Relaxed point defects in Ga2O3 (C2/m)

Each is one defect in a periodic cell, named by the atoms that it adds and removes. Nearby atoms may have rearranged, and its site needn't be the most stable one. Unless it was free, the lattice is the bulk crystal's, which may come from another functional.

Na in place of one Ga atom (Ga31NaO48, charge -2), relaxed in r2SCAN:
80
Lattice="7.5162 1.5195 -5.6376 -6.1277 7.5977 -0.0024 4.7393 7.5977 5.6424" pbc="T T T"
O 3.402 6.025 -5.303
Ga 5.339 3.029 -4.593
Ga 5.313 6.099 -4.585
O 1.115 7.598 -4.252
O 7.244 3.04 -4.243
Ga 8.246 4.559 -3.96
Ga 2.122 6.086 -3.966
Ga 2.153 9.118 -3.997
O 4.981 1.515 -3.439
O 4.96 4.522 -3.438
O 4.747 7.384 -3.343
O 2.53 3.044 -2.228
O 2.502 6.068 -2.18
O 8.735 7.584 -2.172
O 2.553 9.114 -2.199
O 2.53 12.18 -2.176
Ga 5.439 4.569 -1.67
Ga 5.399 7.58 -1.693
Ga 5.405 10.64 -1.704
Ga -0.716 6.076 -1.647
Ga -0.708 9.142 -1.65
O 0.294 4.556 -1.382
O 0.278 7.608 -1.366
O 6.408 9.11 -1.402
O 0.32 10.652 -1.373
O 6.433 12.138 -1.357
O 6.433 6.085 -1.333
Ga 8.332 9.117 -1.058
Ga 2.226 1.503 -1.035
Ga 2.199 4.546 -1.044
Ga 8.332 6.086 -1.022
Ga 2.189 7.599 -1.036
Ga 2.221 10.641 -1.047
O 4.101 4.587 -0.368
O -2.06 5.9 -0.431
O 10.244 9.108 -0.351
O -2.061 9.287 -0.44
O 4.109 13.669 -0.353
O 4.087 7.608 -0.341
O 4.101 10.645 -0.339
O -4.251 7.593 0.2
O 2.003 3.081 0.328
O 2.054 6.072 0.354
O 8.184 7.602 0.36
O 2.059 9.142 0.353
O 8.17 10.608 0.356
O 2.045 12.163 0.375
Ga 3.932 6.083 1.032
Ga 3.933 9.12 1.043
Ga -2.217 10.602 1.035
Na -2.23 7.592 1.059
Ga 3.937 12.162 1.052
Ga 3.957 15.197 1.051
O -0.283 4.56 1.412
O 5.841 6.082 1.366
O -0.162 7.594 1.439
O 5.841 9.114 1.352
O -0.293 10.621 1.381
O 5.841 12.167 1.372
Ga 6.825 10.642 1.649
Ga 0.734 6.076 1.683
Ga 6.841 7.598 1.655
Ga 0.732 9.111 1.678
Ga 0.686 12.145 1.659
O 3.576 4.578 2.183
O 3.578 7.603 2.208
O 3.574 10.643 2.205
O 3.588 13.682 2.201
O -2.776 9.32 2.288
O 1.15 12.136 3.422
O 1.216 15.188 3.402
O 1.215 9.131 3.459
Ga 4.073 7.586 3.985
Ga 4.035 10.641 3.986
Ga -2.085 12.126 3.953
O 5.041 9.127 4.215
O -1.087 13.643 4.218
Ga 0.82 10.637 4.607
Ga 0.838 13.68 4.61
O 2.714 10.601 5.298

Na in place of one Ga atom (Ga31NaO48, atomic moments summing to 1.7 μB), loosely relaxed in r2SCAN:
80
Lattice="7.5162 1.5195 -5.6376 -6.1277 7.5977 -0.0024 4.7393 7.5977 5.6424" pbc="T T T"
O 3.429 6.083 -5.286
Ga 5.218 3.051 -4.625
Ga 5.323 6.079 -4.61
O 7.133 3.171 -4.401
O 1.002 7.469 -4.386
Ga 2.134 6.053 -3.965
Na 2.264 9.119 -3.925
O 4.959 1.519 -3.466
O 4.951 7.591 -3.459
O 4.917 4.56 -3.441
O 2.561 3.021 -2.201
O 2.59 6.087 -2.196
O 8.67 7.604 -2.221
O 2.58 12.141 -2.217
O 2.769 9.118 -1.956
Ga 5.423 4.558 -1.672
Ga -0.661 6.071 -1.687
Ga 5.365 7.599 -1.673
Ga -0.655 9.126 -1.703
Ga 5.366 10.624 -1.667
O 0.351 7.599 -1.488
O 0.35 10.651 -1.492
O 0.327 4.55 -1.377
O 6.401 6.086 -1.387
O 6.377 9.111 -1.375
O 6.386 12.148 -1.375
Ga 2.277 1.481 -1.058
Ga 8.305 6.069 -1.082
Ga 8.282 9.116 -1.068
Ga 2.227 4.551 -1.044
Ga 2.242 7.616 -0.999
Ga 2.234 10.621 -1.003
O 4.101 4.561 -0.358
O -1.964 6.016 -0.383
O 10.162 9.118 -0.351
O -1.949 9.181 -0.391
O 4.043 13.669 -0.375
O 4.13 7.558 -0.267
O 4.121 10.678 -0.275
O -3.916 7.602 0.156
O 8.117 7.595 0.312
O 2.027 12.151 0.343
O 2.063 3.042 0.352
O 2.036 6.087 0.356
O 8.109 10.636 0.353
O 2.027 9.11 0.464
Ga -2.211 7.597 1.005
Ga -2.186 10.641 1.03
Ga 3.83 15.183 1.015
Ga 3.92 6.08 1.071
Ga 3.897 9.119 1.09
Ga 3.929 12.156 1.053
O -0.307 7.602 1.326
O -0.288 10.654 1.345
O -0.288 4.561 1.375
O 5.815 6.057 1.403
O 5.793 9.123 1.416
O 5.832 12.16 1.407
Ga 0.685 6.091 1.645
Ga 6.784 7.594 1.61
Ga 0.748 3.07 1.654
Ga 0.659 9.122 1.693
Ga 6.798 10.631 1.679
Ga 0.713 12.158 1.663
O 3.565 4.563 2.214
O -2.547 9.125 2.179
O 3.56 10.649 2.25
O 3.534 13.669 2.198
O 3.59 7.591 2.273
O 1.194 15.197 3.336
O 1.136 12.172 3.443
O 1.129 9.127 3.457
Ga 4.024 7.599 4.046
Ga 4.027 10.653 4.013
Ga -2.115 12.15 3.987
O 5.011 9.126 4.427
O -1.124 13.668 4.416
Ga 0.77 10.656 4.596
Ga 0.873 13.719 4.581
O 2.657 10.644 5.271

Na in place of one Ga atom (Ga31NaO48, charge +2), loosely relaxed in r2SCAN:
80
Lattice="7.5162 1.5195 -5.6376 -6.1277 7.5977 -0.0024 4.7393 7.5977 5.6424" pbc="T T T"
O 3.43 6.123 -5.244
Ga 5.199 3.022 -4.624
Ga 5.33 6.053 -4.589
O 7.226 2.722 -4.295
O 1.102 7.916 -4.304
Ga 8.265 4.403 -3.935
Ga 2.126 6.205 -3.942
O 4.779 1.538 -3.457
O 4.951 4.524 -3.436
O 5.014 7.604 -3.424
O 1.212 9.117 -3.439
Na 3.324 9.09 -3.19
O 2.565 3.02 -2.186
O 2.541 6.166 -2.166
O 8.692 7.569 -2.199
O 2.562 12.055 -2.159
Ga 5.405 4.54 -1.661
Ga -0.662 6.071 -1.677
Ga -0.703 9.131 -1.74
Ga 5.471 7.56 -1.636
Ga 5.476 10.65 -1.643
O 0.345 7.625 -1.451
O 0.348 10.63 -1.455
O 0.325 4.548 -1.385
O 6.435 6.033 -1.359
O 6.427 9.103 -1.373
O 6.43 12.173 -1.358
Ga 8.316 9.127 -1.077
Ga 2.216 1.451 -1.017
Ga 2.213 4.494 -1.039
Ga 8.333 6.097 -1.03
Ga 2.1 7.425 -0.781
Ga 2.102 10.808 -0.769
O -1.935 6.005 -0.352
O 4.03 7.662 -0.42
O 10.163 9.122 -0.372
O -1.942 9.167 -0.372
O 4.045 10.595 -0.41
O 4.081 4.561 -0.349
O 4.092 13.692 -0.333
O -3.933 7.594 0.274
O 8.116 7.595 0.322
O 2.002 9.121 0.263
O 8.109 10.672 0.326
O 2.043 2.974 0.386
O 2.027 5.981 0.429
O 2.035 12.237 0.455
Ga -2.096 7.579 0.891
Ga 3.96 9.129 1.041
Ga -2.18 10.604 1.043
Ga 3.812 15.249 1.021
Ga 3.93 6.042 1.113
Ga 3.971 12.217 1.091
O -0.218 7.544 1.309
O -0.253 10.656 1.336
O -0.278 4.397 1.412
O 5.812 6.111 1.369
O 5.836 9.172 1.359
O 5.867 12.268 1.397
Ga 0.647 5.962 1.705
Ga 6.813 7.641 1.661
Ga 0.683 9.108 1.669
Ga 6.827 10.695 1.688
Ga 0.658 12.203 1.755
O 3.579 4.513 2.22
O 3.562 7.613 2.194
O -2.507 9.058 2.208
O 3.577 10.665 2.177
O 3.629 13.744 2.199
O 1.17 9.134 3.421
O 1.208 15.186 3.391
O 1.186 12.189 3.494
Ga 4.041 7.607 4.003
Ga 4.037 10.636 3.97
Ga -2.088 12.163 3.992
O 5.026 9.127 4.296
O -1.108 13.678 4.298
Ga 0.813 10.657 4.608
Ga 0.823 13.739 4.648
O 2.713 10.605 5.304

Na in place of one Ga atom (Ga31NaO48, charge +4), loosely relaxed in r2SCAN:
80
Lattice="7.5162 1.5195 -5.6376 -6.1277 7.5977 -0.0024 4.7393 7.5977 5.6424" pbc="T T T"
O 3.496 6.094 -5.289
Ga 5.038 3.083 -4.673
Ga 5.522 6.106 -4.711
Ga 2.792 5.272 -3.797
Na 3.15 7.781 -3.822
O 1.041 8.046 -3.829
O 4.887 1.649 -3.47
O 5.193 7.608 -3.473
O 1.473 9.267 -3.507
O 4.718 4.647 -3.439
O 2.339 9.209 -2.415
O 2.514 3.043 -2.278
O 2.557 6.08 -2.191
O 8.66 7.65 -2.193
O 2.57 12.209 -2.076
Ga 5.376 4.639 -1.655
Ga -0.664 6.11 -1.722
Ga -0.724 9.214 -1.712
Ga 5.377 10.705 -1.698
Ga 5.448 7.654 -1.64
O 0.295 10.735 -1.505
O 6.382 12.225 -1.453
O 0.268 4.57 -1.388
O 0.304 7.682 -1.445
O 6.395 9.201 -1.406
O 6.391 6.117 -1.322
Ga 2.185 1.484 -1.07
Ga 8.276 9.181 -1.106
Ga 2.146 4.519 -1.035
Ga 8.291 6.164 -0.979
Ga 2.123 7.514 -0.928
Ga 2.12 10.799 -0.896
O -1.951 6.075 -0.392
O 3.995 7.658 -0.446
O -1.997 9.184 -0.408
O 4.035 10.662 -0.392
O 4.053 4.588 -0.342
O 10.169 9.177 -0.329
O 4.081 13.782 -0.315
O -3.972 7.609 0.207
O 2.061 3.013 0.265
O 8.07 7.655 0.339
O 1.978 9.172 0.26
O 8.003 10.701 0.329
O 1.96 6.078 0.362
O 2.035 12.247 0.423
Ga -2.126 10.63 0.945
Ga -2.167 7.668 0.952
Ga 3.833 9.136 1.017
Ga 3.765 15.299 1.002
Ga 3.827 6.075 1.054
Ga 3.985 12.234 1.05
O -0.273 7.693 1.279
O 5.695 8.98 1.298
O -0.278 10.688 1.339
O -0.148 4.496 1.44
O 5.698 6.027 1.438
O 5.901 12.126 1.359
Ga 6.737 7.525 1.638
Ga 6.623 10.456 1.635
Ga 0.615 6.16 1.694
Ga 0.713 9.185 1.671
Ga 0.692 12.194 1.703
Ga 1.357 3.475 1.852
O 3.277 4.477 2.197
O 3.452 7.602 2.186
O -2.601 9.154 2.152
O 3.587 10.678 2.179
O 3.654 13.791 2.159
O 1.228 15.212 3.34
O 1.193 9.197 3.434
O 1.218 12.213 3.451
Ga 3.995 7.62 3.966
Ga 4.035 10.628 3.969
Ga -2.16 12.203 3.969
O 5.005 9.11 4.314
O -1.139 13.698 4.306
Ga 0.751 10.717 4.548
Ga 0.823 13.748 4.545
O 2.748 10.592 5.362

Na in place of one Ga atom (Ga31NaO48, charge -1, atomic moments summing to 0.9 μB), relaxed in r2SCAN:
80
Lattice="7.5162 1.5195 -5.6376 -6.1277 7.5977 -0.0024 4.7393 7.5977 5.6424" pbc="T T T"
O 3.406 6.03 -5.297
Ga 5.333 3.021 -4.597
Ga 5.314 6.069 -4.606
O 7.235 3.041 -4.249
O 1.102 7.592 -4.242
Ga 8.235 4.557 -3.973
Ga 2.105 6.077 -3.981
Ga 2.131 9.116 -4.005
O 4.978 1.508 -3.437
O 4.961 4.52 -3.442
O 4.784 7.378 -3.335
O 2.542 3.042 -2.222
O 2.532 6.08 -2.196
O 8.732 7.585 -2.183
O 2.562 9.11 -2.209
O 2.559 12.166 -2.193
Ga 5.447 4.557 -1.674
Ga 5.422 7.568 -1.659
Ga -0.71 9.14 -1.653
Ga 5.423 10.644 -1.669
Ga -0.717 6.067 -1.649
O 0.309 4.559 -1.382
O 6.427 9.106 -1.443
O 0.328 10.643 -1.375
O 6.442 12.145 -1.357
O 6.45 6.069 -1.344
O 0.277 7.601 -1.323
Ga 8.344 9.113 -1.051
Ga 2.228 10.637 -1.051
Ga 2.225 1.5 -1.031
Ga 2.213 4.547 -1.048
Ga 8.348 6.077 -1.025
Ga 2.208 7.602 -1.038
O 4.108 4.592 -0.373
O -2.056 5.899 -0.42
O 10.245 9.105 -0.352
O -2.054 9.286 -0.427
O 4.113 13.665 -0.356
O 4.096 7.608 -0.34
O 4.104 10.638 -0.339
O -4.252 7.591 0.209
O 2.013 3.078 0.335
O 2.059 6.077 0.343
O 2.065 9.135 0.347
O 8.184 7.597 0.352
O 8.172 10.608 0.35
O 2.05 12.158 0.365
Ga 3.943 6.088 1.036
Ga -2.209 10.63 1.021
Ga 3.95 15.192 1.046
Na -2.243 7.59 1.052
Ga 3.943 9.121 1.052
Ga 3.937 12.159 1.052
O 5.853 9.112 1.337
O -0.286 4.564 1.403
O 5.85 6.086 1.361
O -0.157 7.597 1.399
O -0.288 10.627 1.377
O 5.839 12.155 1.374
Ga 0.756 6.06 1.677
Ga 6.852 7.599 1.661
Ga 0.751 9.134 1.673
Ga 6.836 10.638 1.653
Ga 0.698 12.154 1.659
O 3.575 4.582 2.181
O 3.576 7.603 2.207
O 3.572 10.641 2.205
O 3.585 13.68 2.204
O -2.728 9.318 2.293
O 1.161 12.14 3.423
O 1.224 15.189 3.41
O 1.209 9.123 3.451
Ga 4.074 7.588 3.984
Ga 4.045 10.641 3.982
Ga -2.081 12.132 3.951
O 5.047 9.126 4.213
O -1.085 13.647 4.221
Ga 0.827 10.637 4.603
Ga 0.834 13.681 4.612
O 2.718 10.597 5.29

Na in place of one Ga atom (Ga31NaO48, charge +1, atomic moments summing to 0.9 μB), loosely relaxed in r2SCAN:
80
Lattice="7.5162 1.5195 -5.6376 -6.1277 7.5977 -0.0024 4.7393 7.5977 5.6424" pbc="T T T"
O 3.439 6.066 -5.254
Ga 5.216 3.028 -4.615
Ga 5.329 6.052 -4.6
O 1.122 7.622 -4.289
O 7.227 2.982 -4.082
Ga 2.017 6.095 -4.007
Ga 8.352 4.561 -3.928
Na 3.033 8.643 -3.458
O 4.863 1.542 -3.448
O 4.984 4.535 -3.416
O 5.007 7.609 -3.45
O 1.272 9.769 -3.01
O 2.576 2.999 -2.21
O 2.539 6.098 -2.198
O 8.722 7.605 -2.199
O 2.543 12.159 -2.141
Ga -0.665 6.07 -1.688
Ga 5.466 7.611 -1.668
Ga -0.636 9.168 -1.735
Ga 5.433 10.639 -1.684
Ga 5.393 4.62 -1.637
Ga 5.425 13.659 -1.64
O 0.317 4.537 -1.395
O 6.441 6.1 -1.36
O 0.337 7.624 -1.419
O 6.448 9.132 -1.385
O 6.426 12.143 -1.376
O 0.243 10.72 -1.179
Ga 2.242 1.442 -1.058
Ga 2.214 4.492 -1.076
Ga 8.351 6.14 -0.999
Ga 8.353 9.127 -1.049
Ga 2.112 7.401 -0.83
Ga 2.118 10.812 -0.847
O 4.016 7.686 -0.475
O -1.941 6.013 -0.355
O 10.224 9.141 -0.351
O -1.939 9.168 -0.382
O 4.028 10.585 -0.431
O 4.064 4.591 -0.335
O 4.094 13.647 -0.344
O -3.94 7.592 0.199
O 1.996 9.123 0.243
O 2.061 3.002 0.347
O 8.193 7.611 0.332
O 8.131 10.649 0.336
O 2.018 6.006 0.432
O 2.025 12.214 0.449
Ga -2.127 7.6 0.895
Ga 3.945 9.109 1.003
Ga -2.188 10.587 1.031
Ga 3.915 6.015 1.133
Ga 3.935 12.192 1.09
Ga 4.019 15.228 1.067
O 5.812 6.084 1.336
O -0.251 7.596 1.332
O 5.828 9.103 1.336
O -0.267 4.483 1.393
O -0.298 10.637 1.445
O 5.822 12.124 1.371
Ga 6.854 7.595 1.622
Ga 0.644 6.039 1.714
Ga 0.717 9.124 1.673
Ga 6.82 10.616 1.669
Ga 0.66 12.182 1.746
O 3.537 4.489 2.225
O 3.564 7.599 2.178
O -2.629 9.037 2.195
O 3.562 10.619 2.174
O 3.572 13.698 2.207
O 1.208 9.13 3.431
O 1.219 15.169 3.353
O 1.204 12.162 3.481
Ga 4.064 7.594 3.992
Ga 4.039 10.618 3.963
O -1.085 13.656 4.196
O 5.034 9.116 4.32
Ga 0.813 10.649 4.612
Ga 0.829 13.711 4.619
O 2.733 10.596 5.316

Na in place of one Ga atom (Ga31NaO48, charge +3, atomic moments summing to 0.8 μB), loosely relaxed in r2SCAN:
80
Lattice="7.5162 1.5195 -5.6376 -6.1277 7.5977 -0.0024 4.7393 7.5977 5.6424" pbc="T T T"
O 3.454 6.095 -5.283
Ga 5.266 3.061 -4.644
Ga 5.324 6.089 -4.604
O 7.225 3.033 -4.27
Ga 8.237 4.597 -3.97
O 1.115 7.607 -4.046
Ga 2.273 5.982 -3.913
O 4.873 1.541 -3.478
O 4.92 4.563 -3.444
O 4.903 7.643 -3.437
Na 3.005 9.499 -3.383
O 1.218 8.309 -2.929
O 2.573 2.988 -2.195
O 8.726 7.614 -2.195
O 2.568 12.114 -2.184
O 2.549 6.069 -2.123
Ga 5.413 4.573 -1.674
Ga -0.71 6.002 -1.673
Ga 5.458 7.593 -1.684
Ga -0.769 9.191 -1.733
Ga 5.471 10.651 -1.659
O 0.37 10.636 -1.537
O 0.32 4.528 -1.38
O 6.433 6.07 -1.383
O 0.314 7.619 -1.377
O 6.443 9.118 -1.411
O 6.446 12.165 -1.373
Ga 8.331 6.12 -1.054
Ga 8.326 9.152 -1.071
Ga 2.21 1.456 -1.03
Ga 2.219 4.458 -1.019
Ga 2.208 7.411 -0.802
Ga 2.113 10.839 -0.795
O -1.964 6.042 -0.352
O 4.071 7.66 -0.412
O -1.968 9.165 -0.36
O 4.045 10.612 -0.422
O 4.105 4.552 -0.345
O 10.205 9.112 -0.341
O 4.098 13.695 -0.323
O -3.975 7.596 0.229
O 2.01 9.119 0.207
O 8.102 7.599 0.31
O 8.147 10.65 0.318
O 2.052 3.021 0.384
O 2.047 6.006 0.439
O 2.041 12.248 0.444
Ga -2.163 7.586 0.936
Ga 3.96 9.131 1.022
Ga 3.775 15.246 0.982
Ga 3.938 6.032 1.119
Ga -2.177 10.622 1.05
Ga 3.991 12.205 1.068
O -0.231 7.597 1.22
O -0.246 10.66 1.306
O -0.307 4.565 1.41
O 5.807 6.089 1.375
O 5.827 9.139 1.352
O 5.883 12.173 1.389
Ga 6.797 7.611 1.643
Ga 0.708 9.134 1.639
Ga 0.68 6.07 1.711
Ga 6.855 10.62 1.671
Ga 0.672 12.195 1.737
O 3.58 4.52 2.235
O 3.575 7.618 2.192
O -2.535 9.078 2.199
O 3.579 10.656 2.167
O 3.661 13.751 2.196
O 1.199 9.132 3.394
O 1.211 15.191 3.369
O 1.198 12.198 3.474
Ga 4.031 7.592 3.991
Ga 4.028 10.622 3.961
Ga -2.079 12.155 4.004
O 4.995 9.114 4.4
O -1.124 13.677 4.376
Ga 0.831 10.655 4.581
Ga 0.813 13.736 4.617
O 2.705 10.634 5.28
